Relaxed surfaces of Ni2InSbO6 (R3)

Miller indices refer to the conventional cell with roughly a = 5.3 Å, c = 14.2 Å. A slab's termination, or an adsorbate's site, needn't be the most stable one. Unless it was free, the lattice is the bulk crystal's, which may come from another functional.

A (11-20) slab (3 In, 6 Ni, 18 O and 3 Sb atoms), relaxed in r2SCAN+U with the first 10 atoms held:
30
Lattice="5.5763 0 0 0.6745 7.614 0 0 0 21.6357" pbc="T T F"
O 1.574 4.529 9.784
O 5.361 7.308 10.065
O 3.262 1.907 10.173
Sb 5.123 1.503 10.878
Ni 3.128 3.809 10.878
In 5.569 5.38 10.878
Ni 3.401 7.575 10.878
O 5.046 3.321 11.652
O 3.507 5.711 11.746
O 1.107 0.777 11.852
O 3.948 0.486 7.17
O 2.231 3.481 7.489
O 0.865 5.702 7.495
In 2.61 1.531 8.199
Ni 6.095 7.538 8.194
Ni 0.352 3.792 8.278
Sb 2.595 5.295 8.288
O 2.535 7.133 9.029
O 0.368 1.909 9.079
O 4.252 4.617 9.153
O 4.015 0.755 12.462
O 2.17 3.525 12.695
O 0.763 5.675 12.941
Ni 0.083 0.059 13.514
In 2.374 1.568 13.52
Sb 2.726 5.316 13.463
Ni 5.646 3.641 13.55
O 2.578 7.084 14.233
O 0.474 1.882 14.283
O 4.064 4.447 14.464

A (11-20) slab (3 In, 6 Ni, 18 O and 3 Sb atoms), relaxed in r2SCAN+U with the first 10 atoms held:
30
Lattice="5.5763 0 0 0.6745 7.614 0 0 0 21.6357" pbc="T T F"
O 1.574 4.529 8.535
O 5.361 7.308 8.816
O 3.262 1.907 8.923
Sb 5.123 1.503 9.629
Ni 3.128 3.809 9.629
In 5.569 5.38 9.629
Ni 3.401 7.575 9.629
O 5.046 3.321 10.403
O 3.507 5.711 10.496
O 1.107 0.777 10.602
O 3.891 0.39 5.94
O 2.24 3.477 6.244
O 0.888 5.705 6.225
In 2.604 1.521 6.949
Ni 6.084 7.53 6.95
Ni 0.365 3.794 7.025
Sb 2.605 5.301 7.041
O 0.358 1.902 7.816
O 2.521 7.127 7.809
O 4.26 4.611 7.9
O 4.019 0.755 11.216
O 2.158 3.53 11.449
O 0.768 5.686 11.682
Sb 2.73 5.32 12.217
Ni 0.086 0.066 12.265
In 2.382 1.573 12.272
Ni 5.66 3.642 12.294
O 0.488 1.889 13.043
O 2.581 7.089 12.989
O 4.066 4.429 13.206

A (11-20) slab (3 In, 6 Ni, 18 O and 3 Sb atoms), relaxed in r2SCAN+U with the first 10 atoms held:
30
Lattice="5.5763 0 0 0.6745 7.614 0 0 0 21.6357" pbc="T T F"
O 4.066 4.429 5.935
O 0.488 1.889 6.097
O 2.581 7.089 6.152
Ni 5.66 3.642 6.847
Ni 0.086 0.066 6.875
In 2.382 1.573 6.869
Sb 2.73 5.32 6.923
O 0.768 5.686 7.459
O 2.158 3.53 7.692
O 4.019 0.755 7.924
O 1.079 0.744 8.59
O 3.475 5.708 8.699
O 5.009 3.327 8.759
In 5.544 5.393 9.4
Sb 5.111 1.497 9.543
Ni 3.102 3.77 9.481
Ni 3.364 7.586 9.528
O 3.236 1.896 10.188
O 5.308 7.283 10.27
O 1.504 4.495 10.487
O 4.198 4.596 11.2
O 0.318 1.883 11.337
O 2.461 7.114 11.317
Sb 2.53 5.262 12.009
Ni 5.871 3.789 12.06
In 2.563 1.507 12.181
Ni 6.023 7.488 12.161
O 2.172 3.463 12.833
O 0.819 5.661 12.843
O 3.854 0.385 13.179

A (11-20) slab with OH added as an adsorbate (1 H, 3 In, 6 Ni, 19 O and 3 Sb atoms, net moment 0.7 μB), relaxed in r2SCAN+U with the first 10 atoms held:
32
Lattice="5.5763 0 0 0.6745 7.614 0 0 0 21.6357" pbc="T T F"
O 3.891 0.39 5.935
O 2.24 3.477 6.239
O 0.888 5.705 6.22
In 2.604 1.521 6.944
Ni 6.084 7.53 6.945
Ni 0.365 3.794 7.02
Sb 2.605 5.301 7.036
O 0.358 1.902 7.811
O 2.521 7.127 7.804
O 4.26 4.611 7.895
O 1.563 4.531 8.574
O 5.359 7.296 8.796
O 3.291 1.927 8.896
Ni 2.725 0.019 9.595
Sb 5.167 1.497 9.592
Ni 3.128 3.775 9.638
In 5.597 5.427 9.697
O 5.048 3.354 10.341
O 3.489 5.725 10.375
O 1.121 0.761 10.55
O 4.04 0.751 11.092
O 2.214 3.506 11.513
O 0.766 5.652 11.695
Sb 2.75 5.375 12.148
Ni 5.704 3.719 12.22
Ni 5.556 0.209 12.355
In 2.585 1.508 12.438
O 0.606 2.046 12.974
O 2.472 7.106 12.956
O 4.151 4.549 13.115
O 4.134 0.784 13.737
H 4.59 1.433 14.286

A (11-20) slab with OH added as an adsorbate (1 H, 3 In, 6 Ni, 19 O and 3 Sb atoms, net moment 1 μB), relaxed in r2SCAN+U with the first 10 atoms held:
32
Lattice="5.5763 0 0 0.6745 7.614 0 0 0 21.6357" pbc="T T F"
O 3.891 0.39 5.935
O 2.24 3.477 6.239
O 0.888 5.705 6.22
In 2.604 1.521 6.944
Ni 6.084 7.53 6.945
Ni 0.365 3.794 7.02
Sb 2.605 5.301 7.036
O 0.358 1.902 7.811
O 2.521 7.127 7.804
O 4.26 4.611 7.895
O 1.57 4.529 8.574
O 5.343 7.306 8.792
O 3.285 1.935 8.899
Ni 2.714 0.033 9.608
Sb 5.162 1.497 9.595
Ni 3.133 3.776 9.631
In 5.603 5.438 9.679
O 5.069 3.354 10.33
O 3.505 5.725 10.365
O 1.102 0.748 10.553
O 4.025 0.767 11.106
O 2.214 3.507 11.568
O 0.807 5.615 11.66
Ni 5.889 3.731 12.155
Sb 2.82 5.378 12.152
Ni 5.549 0.236 12.361
In 2.615 1.485 12.545
O 0.633 2.054 12.991
O 4.24 4.475 13.048
O 2.482 7.067 12.983
O 4.122 0.747 13.801
H 4.62 1.436 14.258

A (11-20) slab with O added as an adsorbate (3 In, 6 Ni, 19 O and 3 Sb atoms), relaxed in r2SCAN+U with the first 10 atoms held:
31
Lattice="5.5763 0 0 0.6745 7.614 0 0 0 21.6357" pbc="T T F"
O 3.891 0.39 5.935
O 2.24 3.477 6.239
O 0.888 5.705 6.22
In 2.604 1.521 6.944
Ni 6.084 7.53 6.945
Ni 0.365 3.794 7.02
Sb 2.605 5.301 7.036
O 0.358 1.902 7.811
O 2.521 7.127 7.804
O 4.26 4.611 7.895
O 1.562 4.536 8.572
O 5.36 7.28 8.845
O 3.291 1.9 8.923
Ni 2.739 0.001 9.597
Sb 5.169 1.493 9.579
Ni 3.142 3.78 9.585
In 5.595 5.392 9.711
O 5.054 3.343 10.332
O 3.499 5.715 10.394
O 1.149 0.779 10.511
O 4.135 0.793 11.211
O 2.154 3.582 11.36
O 0.679 5.706 11.753
Sb 2.618 5.38 12.099
Ni 0.233 0.155 12.224
Ni 5.791 3.43 12.208
In 2.684 1.698 12.4
O 2.704 7.108 12.898
O 0.765 1.838 13.071
O 4.117 3.2 13.22
O 3.561 4.486 13.594

A (11-20) slab with O added as an adsorbate (3 In, 6 Ni, 19 O and 3 Sb atoms, net moment 1.6 μB), relaxed in r2SCAN+U with the first 10 atoms held:
31
Lattice="5.5763 0 0 0.6745 7.614 0 0 0 21.6357" pbc="T T F"
O 3.891 0.39 5.935
O 2.24 3.477 6.239
O 0.888 5.705 6.22
In 2.604 1.521 6.944
Ni 6.084 7.53 6.945
Ni 0.365 3.794 7.02
Sb 2.605 5.301 7.036
O 0.358 1.902 7.811
O 2.521 7.127 7.804
O 4.26 4.611 7.895
O 1.563 4.533 8.577
O 5.357 7.296 8.793
O 3.281 1.931 8.894
Ni 2.723 0.016 9.604
Sb 5.158 1.5 9.583
Ni 3.128 3.778 9.64
In 5.609 5.431 9.711
O 5.057 3.352 10.334
O 3.507 5.719 10.378
O 1.105 0.747 10.561
O 4.03 0.759 11.074
O 2.194 3.517 11.539
O 0.8 5.719 11.701
Ni 5.733 3.676 12.216
Sb 2.787 5.369 12.161
Ni 0.036 0.177 12.301
In 2.618 1.537 12.467
O 0.562 1.924 12.96
O 2.557 7.117 12.951
O 4.164 4.503 13.117
O 4.263 0.659 13.658

A (11-20) slab with O2H added as an adsorbate (1 H, 3 In, 6 Ni, 20 O and 3 Sb atoms, net moment 3 μB), relaxed in r2SCAN+U with the first 10 atoms held:
33
Lattice="5.5763 0 0 0.6745 7.614 0 0 0 21.6357" pbc="T T F"
O 3.891 0.39 5.935
O 2.24 3.477 6.239
O 0.888 5.705 6.22
In 2.604 1.521 6.944
Ni 6.084 7.53 6.945
Ni 0.365 3.794 7.02
Sb 2.605 5.301 7.036
O 0.358 1.902 7.811
O 2.521 7.127 7.804
O 4.26 4.611 7.895
O 1.575 4.529 8.577
O 5.37 7.297 8.836
O 3.294 1.917 8.924
Sb 5.164 1.503 9.599
Ni 3.165 3.791 9.596
Ni 3.424 7.607 9.552
In 5.624 5.413 9.697
O 5.07 3.358 10.339
O 3.522 5.735 10.349
O 1.147 0.758 10.487
O 4.061 0.773 11.198
O 2.255 3.56 11.463
O 0.79 5.682 11.704
Sb 2.759 5.39 12.097
In 2.373 1.524 12.176
Ni 5.724 3.656 12.232
Ni 0.007 0.06 12.415
O 2.597 7.106 12.941
O 0.516 1.924 12.961
O 4.177 4.643 13.131
H 4.725 5.608 14.047
O 5.478 7.395 14.267
O 5.04 6.278 14.81

A (11-20) slab with O2H added as an adsorbate (1 H, 3 In, 6 Ni, 20 O and 3 Sb atoms, net moment 1 μB), relaxed in r2SCAN+U with the first 10 atoms held:
33
Lattice="5.5763 0 0 0.6745 7.614 0 0 0 21.6357" pbc="T T F"
O 3.891 0.39 5.935
O 2.24 3.477 6.239
O 0.888 5.705 6.22
In 2.604 1.521 6.944
Ni 6.084 7.53 6.945
Ni 0.365 3.794 7.02
Sb 2.605 5.301 7.036
O 0.358 1.902 7.811
O 2.521 7.127 7.804
O 4.26 4.611 7.895
O 1.576 4.525 8.576
O 5.361 7.303 8.832
O 3.286 1.917 8.926
Sb 5.158 1.505 9.597
Ni 3.166 3.794 9.598
Ni 3.415 7.611 9.564
In 5.628 5.419 9.691
O 5.075 3.357 10.334
O 3.533 5.734 10.35
O 1.12 0.735 10.522
O 4.052 0.775 11.19
O 2.268 3.555 11.468
O 0.812 5.675 11.684
Sb 2.778 5.387 12.103
In 2.401 1.527 12.211
Ni 5.771 3.658 12.216
Ni 0.032 0.074 12.374
O 2.615 7.101 12.946
O 0.554 1.945 12.988
O 4.203 4.625 13.12
H 4.803 5.572 13.982
O 5.405 7.417 14.154
O 5.224 6.238 14.712

A (11-20) slab with OH added as an adsorbate (1 H, 3 In, 6 Ni, 19 O and 3 Sb atoms, net moment 1 μB), relaxed in r2SCAN+U with the first 10 atoms held:
32
Lattice="5.5763 0 0 0.6745 7.614 0 0 0 21.6357" pbc="T T F"
O 3.891 0.39 5.935
O 2.24 3.477 6.239
O 0.888 5.705 6.22
In 2.604 1.521 6.944
Ni 6.084 7.53 6.945
Ni 0.365 3.794 7.02
Sb 2.605 5.301 7.036
O 0.358 1.902 7.811
O 2.521 7.127 7.804
O 4.26 4.611 7.895
O 1.549 4.539 8.552
O 5.367 7.291 8.867
O 3.287 1.863 8.959
Sb 5.183 1.501 9.584
Ni 3.121 3.801 9.571
Ni 3.409 7.534 9.587
In 5.589 5.375 9.724
O 4.993 3.325 10.343
O 1.222 0.827 10.489
O 3.524 5.676 10.475
O 1.952 3.608 11.209
O 4.296 0.828 11.346
O 0.831 5.971 11.567
Ni 0.399 0.132 12.167
In 2.742 1.905 12.226
Sb 2.621 5.211 12.229
Ni 5.725 3.533 12.287
O 2.696 7.073 12.879
O 0.795 1.76 12.975
O 3.87 3.838 12.963
O 1.303 4.572 13.669
H 1.733 4.055 14.359

A (11-20) slab with O added as an adsorbate (3 In, 6 Ni, 19 O and 3 Sb atoms, net moment 2 μB), relaxed in r2SCAN+U with the first 10 atoms held:
31
Lattice="5.5763 0 0 0.6745 7.614 0 0 0 21.6357" pbc="T T F"
O 3.891 0.39 5.935
O 2.24 3.477 6.239
O 0.888 5.705 6.22
In 2.604 1.521 6.944
Ni 6.084 7.53 6.945
Ni 0.365 3.794 7.02
Sb 2.605 5.301 7.036
O 0.358 1.902 7.811
O 2.521 7.127 7.804
O 4.26 4.611 7.895
O 1.566 4.532 8.558
O 5.342 7.313 8.816
O 3.282 1.923 8.941
Sb 5.154 1.514 9.586
Ni 3.136 3.813 9.61
Ni 3.411 7.549 9.586
In 5.573 5.41 9.652
O 5.088 3.337 10.39
O 3.505 5.678 10.442
O 1.135 0.719 10.48
O 4.102 0.734 11.197
O 2.182 3.483 11.338
O 0.831 5.691 11.551
Ni 0.171 0.05 12.146
In 2.479 1.555 12.215
Ni 0.434 3.802 12.18
Sb 2.827 5.253 12.301
O 0.525 1.944 12.819
O 2.644 7.127 12.885
O 4.378 4.341 12.99
O 1.57 4.395 13.562

A (11-20) slab with O added as an adsorbate (3 In, 6 Ni, 19 O and 3 Sb atoms, net moment 2 μB), relaxed in r2SCAN+U with the first 10 atoms held:
31
Lattice="5.5763 0 0 0.6745 7.614 0 0 0 21.6357" pbc="T T F"
O 3.891 0.39 5.935
O 2.24 3.477 6.239
O 0.888 5.705 6.22
In 2.604 1.521 6.944
Ni 6.084 7.53 6.945
Ni 0.365 3.794 7.02
Sb 2.605 5.301 7.036
O 0.358 1.902 7.811
O 2.521 7.127 7.804
O 4.26 4.611 7.895
O 1.558 4.532 8.566
O 5.37 7.303 8.847
O 3.28 1.884 8.957
Sb 5.166 1.521 9.578
Ni 3.139 3.807 9.613
Ni 3.417 7.534 9.564
In 5.582 5.386 9.707
O 5.048 3.332 10.367
O 3.512 5.703 10.434
O 1.183 0.791 10.483
O 4.209 0.761 11.273
O 2.168 3.529 11.349
O 0.855 5.896 11.565
Ni 0.247 0.103 12.15
In 2.524 1.621 12.169
Ni 5.807 3.66 12.331
Sb 2.726 5.28 12.258
O 2.608 7.186 12.846
O 0.569 1.772 12.93
O 4.179 4.436 13.105
O 1.414 4.59 13.661

A (11-20) slab with O added as an adsorbate (3 In, 6 Ni, 19 O and 3 Sb atoms), relaxed in r2SCAN+U with the first 10 atoms held:
31
Lattice="5.5763 0 0 0.6745 7.614 0 0 0 21.6357" pbc="T T F"
O 3.891 0.39 5.935
O 2.24 3.477 6.239
O 0.888 5.705 6.22
In 2.604 1.521 6.944
Ni 6.084 7.53 6.945
Ni 0.365 3.794 7.02
Sb 2.605 5.301 7.036
O 0.358 1.902 7.811
O 2.521 7.127 7.804
O 4.26 4.611 7.895
O 1.557 4.533 8.563
O 5.368 7.302 8.847
O 3.281 1.882 8.957
Sb 5.166 1.518 9.579
Ni 3.138 3.806 9.607
Ni 3.416 7.533 9.567
In 5.581 5.387 9.703
O 5.045 3.331 10.369
O 3.513 5.698 10.438
O 1.182 0.786 10.481
O 4.212 0.765 11.277
O 2.148 3.532 11.326
O 0.842 5.885 11.572
Ni 0.251 0.098 12.151
In 2.53 1.637 12.174
Ni 5.805 3.676 12.304
Sb 2.722 5.269 12.26
O 2.618 7.182 12.832
O 0.57 1.771 12.919
O 4.158 4.356 13.091
O 1.423 4.585 13.646

A (11-20) slab (3 In, 6 Ni, 18 O and 3 Sb atoms), relaxed in r2SCAN+U with the first 10 atoms held:
30
Lattice="5.5763 0 0 0.6745 7.614 0 0 0 21.6357" pbc="T T F"
O 3.891 0.39 5.935
O 2.24 3.477 6.239
O 0.888 5.705 6.22
In 2.604 1.521 6.944
Ni 6.084 7.53 6.945
Ni 0.365 3.794 7.02
Sb 2.605 5.301 7.036
O 0.358 1.902 7.811
O 2.521 7.127 7.804
O 4.26 4.611 7.895
O 1.57 4.529 8.574
O 5.369 7.295 8.842
O 3.279 1.907 8.929
Sb 5.154 1.509 9.585
Ni 3.155 3.797 9.596
Ni 3.422 7.591 9.568
In 5.638 5.409 9.723
O 5.061 3.349 10.339
O 3.543 5.722 10.368
O 1.132 0.745 10.51
O 4.081 0.775 11.202
O 2.19 3.556 11.416
O 0.827 5.706 11.715
Sb 2.809 5.351 12.141
Ni 0.149 0.088 12.236
In 2.435 1.584 12.2
Ni 5.716 3.64 12.247
O 2.672 7.114 12.921
O 0.555 1.895 12.992
O 4.132 4.456 13.136

A (11-20) slab with O2H added as an adsorbate (1 H, 3 In, 6 Ni, 20 O and 3 Sb atoms, net moment 1 μB), relaxed in r2SCAN+U with the first 10 atoms held:
33
Lattice="5.5763 0 0 0.6745 7.614 0 0 0 21.6357" pbc="T T F"
O 3.891 0.39 5.935
O 2.24 3.477 6.239
O 0.888 5.705 6.22
In 2.604 1.521 6.944
Ni 6.084 7.53 6.945
Ni 0.365 3.794 7.02
Sb 2.605 5.301 7.036
O 0.358 1.902 7.811
O 2.521 7.127 7.804
O 4.26 4.611 7.895
O 1.572 4.527 8.574
O 5.372 7.292 8.829
O 3.282 1.928 8.918
Sb 5.146 1.518 9.583
Ni 3.157 3.802 9.619
Ni 3.429 7.587 9.559
In 5.623 5.395 9.713
O 5.074 3.341 10.41
O 3.533 5.718 10.369
O 1.129 0.744 10.478
O 4.043 0.747 11.144
O 2.244 3.547 11.446
O 0.832 5.687 11.684
Ni 0.101 0.057 12.157
In 2.395 1.574 12.169
Sb 2.792 5.38 12.152
Ni 5.767 3.675 12.365
O 0.429 1.825 12.895
O 2.667 7.177 12.854
O 4.172 4.575 13.162
O 1.112 3.768 14.109
O 1.845 4.94 14.304
H 2.75 4.61 14.533

A (11-20) slab with O2H added as an adsorbate (1 H, 3 In, 6 Ni, 20 O and 3 Sb atoms, net moment 1 μB), relaxed in r2SCAN+U with the first 10 atoms held:
33
Lattice="5.5763 0 0 0.6745 7.614 0 0 0 21.6357" pbc="T T F"
O 3.891 0.39 5.935
O 2.24 3.477 6.239
O 0.888 5.705 6.22
In 2.604 1.521 6.944
Ni 6.084 7.53 6.945
Ni 0.365 3.794 7.02
Sb 2.605 5.301 7.036
O 0.358 1.902 7.811
O 2.521 7.127 7.804
O 4.26 4.611 7.895
O 1.571 4.528 8.576
O 5.365 7.294 8.821
O 3.281 1.938 8.921
Sb 5.139 1.513 9.572
Ni 3.151 3.811 9.637
Ni 3.422 7.577 9.561
In 5.615 5.399 9.707
O 5.081 3.332 10.422
O 3.534 5.715 10.392
O 1.129 0.75 10.469
O 4.035 0.734 11.133
O 2.279 3.537 11.477
O 0.866 5.687 11.643
Ni 0.101 0.047 12.11
In 2.4 1.566 12.177
Sb 2.81 5.372 12.203
Ni 5.756 3.639 12.315
O 0.402 1.813 12.852
O 2.637 7.187 12.881
O 4.278 4.664 13.132
O 1.073 3.728 13.994
O 1.614 5.015 14.187
H 0.819 5.565 14.337

A (11-20) slab with O2H added as an adsorbate (1 H, 3 In, 6 Ni, 20 O and 3 Sb atoms, net moment 1 μB), relaxed in r2SCAN+U with the first 10 atoms held:
33
Lattice="5.5763 0 0 0.6745 7.614 0 0 0 21.6357" pbc="T T F"
O 3.891 0.39 5.935
O 2.24 3.477 6.239
O 0.888 5.705 6.22
In 2.604 1.521 6.944
Ni 6.084 7.53 6.945
Ni 0.365 3.794 7.02
Sb 2.605 5.301 7.036
O 0.358 1.902 7.811
O 2.521 7.127 7.804
O 4.26 4.611 7.895
O 1.568 4.527 8.569
O 5.371 7.3 8.844
O 3.27 1.903 8.945
Sb 5.147 1.521 9.571
Ni 3.146 3.805 9.62
Ni 3.416 7.568 9.579
In 5.598 5.385 9.701
O 5.056 3.336 10.355
O 3.53 5.719 10.402
O 1.159 0.807 10.49
O 4.11 0.741 11.231
O 2.245 3.542 11.435
O 0.909 5.817 11.57
Ni 0.177 0.043 12.082
Sb 2.799 5.338 12.218
In 2.441 1.637 12.287
Ni 5.727 3.55 12.325
O 2.56 7.214 12.845
O 0.367 1.663 12.852
O 4.329 4.688 13.086
O 1.295 3.549 13.971
O 1.77 4.927 14.104
H 0.926 5.407 14.2

A (11-20) slab with O2H added as an adsorbate (1 H, 3 In, 6 Ni, 20 O and 3 Sb atoms, net moment 1 μB), relaxed in r2SCAN+U with the first 10 atoms held:
33
Lattice="5.5763 0 0 0.6745 7.614 0 0 0 21.6357" pbc="T T F"
O 3.891 0.39 5.935
O 2.24 3.477 6.239
O 0.888 5.705 6.22
In 2.604 1.521 6.944
Ni 6.084 7.53 6.945
Ni 0.365 3.794 7.02
Sb 2.605 5.301 7.036
O 0.358 1.902 7.811
O 2.521 7.127 7.804
O 4.26 4.611 7.895
O 1.57 4.529 8.573
O 5.373 7.295 8.84
O 3.272 1.906 8.94
Sb 5.152 1.519 9.579
Ni 3.152 3.801 9.619
Ni 3.425 7.569 9.559
In 5.617 5.392 9.717
O 5.062 3.342 10.362
O 3.527 5.715 10.385
O 1.142 0.757 10.489
O 4.107 0.758 11.199
O 2.222 3.545 11.459
O 0.848 5.739 11.661
Ni 0.154 0.054 12.172
In 2.433 1.575 12.159
Sb 2.78 5.358 12.177
Ni 5.725 3.661 12.35
O 0.481 1.795 12.913
O 2.641 7.177 12.866
O 4.202 4.61 13.146
O 1.002 3.75 14.202
O 1.822 4.89 14.215
H 2.618 4.63 14.72

A (11-20) slab with O2H added as an adsorbate (1 H, 3 In, 6 Ni, 20 O and 3 Sb atoms, net moment 1 μB), relaxed in r2SCAN+U with the first 10 atoms held:
33
Lattice="5.5763 0 0 0.6745 7.614 0 0 0 21.6357" pbc="T T F"
O 3.891 0.39 5.935
O 2.24 3.477 6.239
O 0.888 5.705 6.22
In 2.604 1.521 6.944
Ni 6.084 7.53 6.945
Ni 0.365 3.794 7.02
Sb 2.605 5.301 7.036
O 0.358 1.902 7.811
O 2.521 7.127 7.804
O 4.26 4.611 7.895
O 1.578 4.532 8.572
O 5.349 7.303 8.827
O 3.275 1.919 8.924
Sb 5.143 1.514 9.582
Ni 3.165 3.802 9.613
Ni 3.41 7.588 9.585
In 5.597 5.406 9.665
O 5.086 3.343 10.35
O 3.53 5.715 10.44
O 1.117 0.741 10.502
O 4.044 0.768 11.181
O 2.302 3.529 11.42
O 0.794 5.707 11.614
Ni 0.102 0.091 12.196
In 2.412 1.547 12.236
Ni 5.88 3.701 12.219
Sb 2.704 5.352 12.186
O 0.492 1.886 12.922
O 2.631 7.117 12.932
O 4.311 4.628 13.13
O 1.608 4.429 13.831
H 3.929 4.082 13.851
O 2.295 3.463 14.421

A (11-20) slab with O2H added as an adsorbate (1 H, 3 In, 6 Ni, 20 O and 3 Sb atoms, net moment 1 μB), relaxed in r2SCAN+U with the first 10 atoms held:
33
Lattice="5.5763 0 0 0.6745 7.614 0 0 0 21.6357" pbc="T T F"
O 3.891 0.39 5.935
O 2.24 3.477 6.239
O 0.888 5.705 6.22
In 2.604 1.521 6.944
Ni 6.084 7.53 6.945
Ni 0.365 3.794 7.02
Sb 2.605 5.301 7.036
O 0.358 1.902 7.811
O 2.521 7.127 7.804
O 4.26 4.611 7.895
O 1.561 4.533 8.562
O 5.366 7.299 8.846
O 3.279 1.889 8.942
Sb 5.156 1.514 9.579
Ni 3.149 3.795 9.588
Ni 3.409 7.566 9.591
In 5.59 5.39 9.691
O 5.057 3.337 10.348
O 3.519 5.712 10.418
O 1.151 0.779 10.505
O 4.124 0.749 11.256
O 2.223 3.51 11.324
O 0.85 5.8 11.605
Ni 0.175 0.062 12.129
Ni 5.829 3.652 12.249
Sb 2.748 5.287 12.205
In 2.48 1.629 12.322
O 0.414 1.745 12.875
O 2.548 7.152 12.869
O 4.302 4.611 13.091
O 1.68 4.237 13.731
H 3.479 3.65 13.929
O 2.589 3.136 14.087

A (11-20) slab with O2H added as an adsorbate (1 H, 3 In, 6 Ni, 20 O and 3 Sb atoms, net moment 1 μB), relaxed in r2SCAN+U with the first 10 atoms held:
33
Lattice="5.5763 0 0 0.6745 7.614 0 0 0 21.6357" pbc="T T F"
O 3.891 0.39 5.935
O 2.24 3.477 6.239
O 0.888 5.705 6.22
In 2.604 1.521 6.944
Ni 6.084 7.53 6.945
Ni 0.365 3.794 7.02
Sb 2.605 5.301 7.036
O 0.358 1.902 7.811
O 2.521 7.127 7.804
O 4.26 4.611 7.895
O 1.565 4.537 8.56
O 5.362 7.296 8.82
O 3.283 1.913 8.907
Sb 5.144 1.51 9.587
Ni 3.155 3.798 9.602
Ni 3.411 7.588 9.607
In 5.598 5.402 9.694
O 5.081 3.335 10.361
O 3.527 5.711 10.419
O 1.123 0.759 10.512
O 4.037 0.744 11.164
O 2.264 3.501 11.341
O 0.84 5.68 11.638
Ni 0.118 0.059 12.153
Ni 0.339 3.732 12.235
Sb 2.782 5.314 12.221
In 2.465 1.6 12.313
O 0.376 1.883 12.847
O 2.625 7.141 12.904
O 4.322 4.555 13.098
O 1.729 4.232 13.74
H 3.558 3.67 13.804
O 2.635 3.131 14.063

A (11-20) slab with O2H added as an adsorbate (1 H, 3 In, 6 Ni, 20 O and 3 Sb atoms, net moment 1 μB), relaxed in r2SCAN+U with the first 10 atoms held:
33
Lattice="5.5763 0 0 0.6745 7.614 0 0 0 21.6357" pbc="T T F"
O 3.891 0.39 5.935
O 2.24 3.477 6.239
O 0.888 5.705 6.22
In 2.604 1.521 6.944
Ni 6.084 7.53 6.945
Ni 0.365 3.794 7.02
Sb 2.605 5.301 7.036
O 0.358 1.902 7.811
O 2.521 7.127 7.804
O 4.26 4.611 7.895
O 1.566 4.531 8.563
O 5.352 7.301 8.839
O 3.28 1.892 8.935
Sb 5.151 1.513 9.58
Ni 3.154 3.792 9.589
Ni 3.404 7.58 9.611
In 5.582 5.393 9.669
O 5.064 3.341 10.344
O 1.136 0.779 10.516
O 3.526 5.71 10.451
O 4.1 0.749 11.24
O 2.25 3.5 11.314
O 0.821 5.772 11.592
Ni 0.161 0.062 12.118
Ni 0.332 3.632 12.202
Sb 2.704 5.286 12.205
In 2.525 1.634 12.425
O 0.382 1.757 12.859
O 2.563 7.134 12.885
O 4.356 4.619 13.094
H 3.921 3.974 13.737
O 1.722 4.179 13.694
O 2.621 3.075 14.048

A (11-20) slab with O2H added as an adsorbate (1 H, 3 In, 6 Ni, 20 O and 3 Sb atoms, net moment 1 μB), relaxed in r2SCAN+U with the first 10 atoms held:
33
Lattice="5.5763 0 0 0.6745 7.614 0 0 0 21.6357" pbc="T T F"
O 3.891 0.39 5.935
O 2.24 3.477 6.239
O 0.888 5.705 6.22
In 2.604 1.521 6.944
Ni 6.084 7.53 6.945
Ni 0.365 3.794 7.02
Sb 2.605 5.301 7.036
O 0.358 1.902 7.811
O 2.521 7.127 7.804
O 4.26 4.611 7.895
O 1.577 4.529 8.573
O 5.346 7.306 8.828
O 3.278 1.919 8.924
Sb 5.144 1.513 9.583
Ni 3.165 3.803 9.611
Ni 3.409 7.592 9.589
In 5.597 5.408 9.662
O 5.085 3.344 10.351
O 3.534 5.715 10.441
O 1.116 0.74 10.505
O 4.039 0.765 11.185
O 2.3 3.526 11.41
O 0.801 5.704 11.612
Ni 0.103 0.089 12.192
Ni 5.891 3.699 12.202
Sb 2.708 5.348 12.187
In 2.419 1.555 12.26
O 0.482 1.882 12.918
O 2.631 7.113 12.941
O 4.323 4.618 13.119
H 3.956 4.049 13.825
O 1.633 4.369 13.827
O 2.312 3.345 14.33
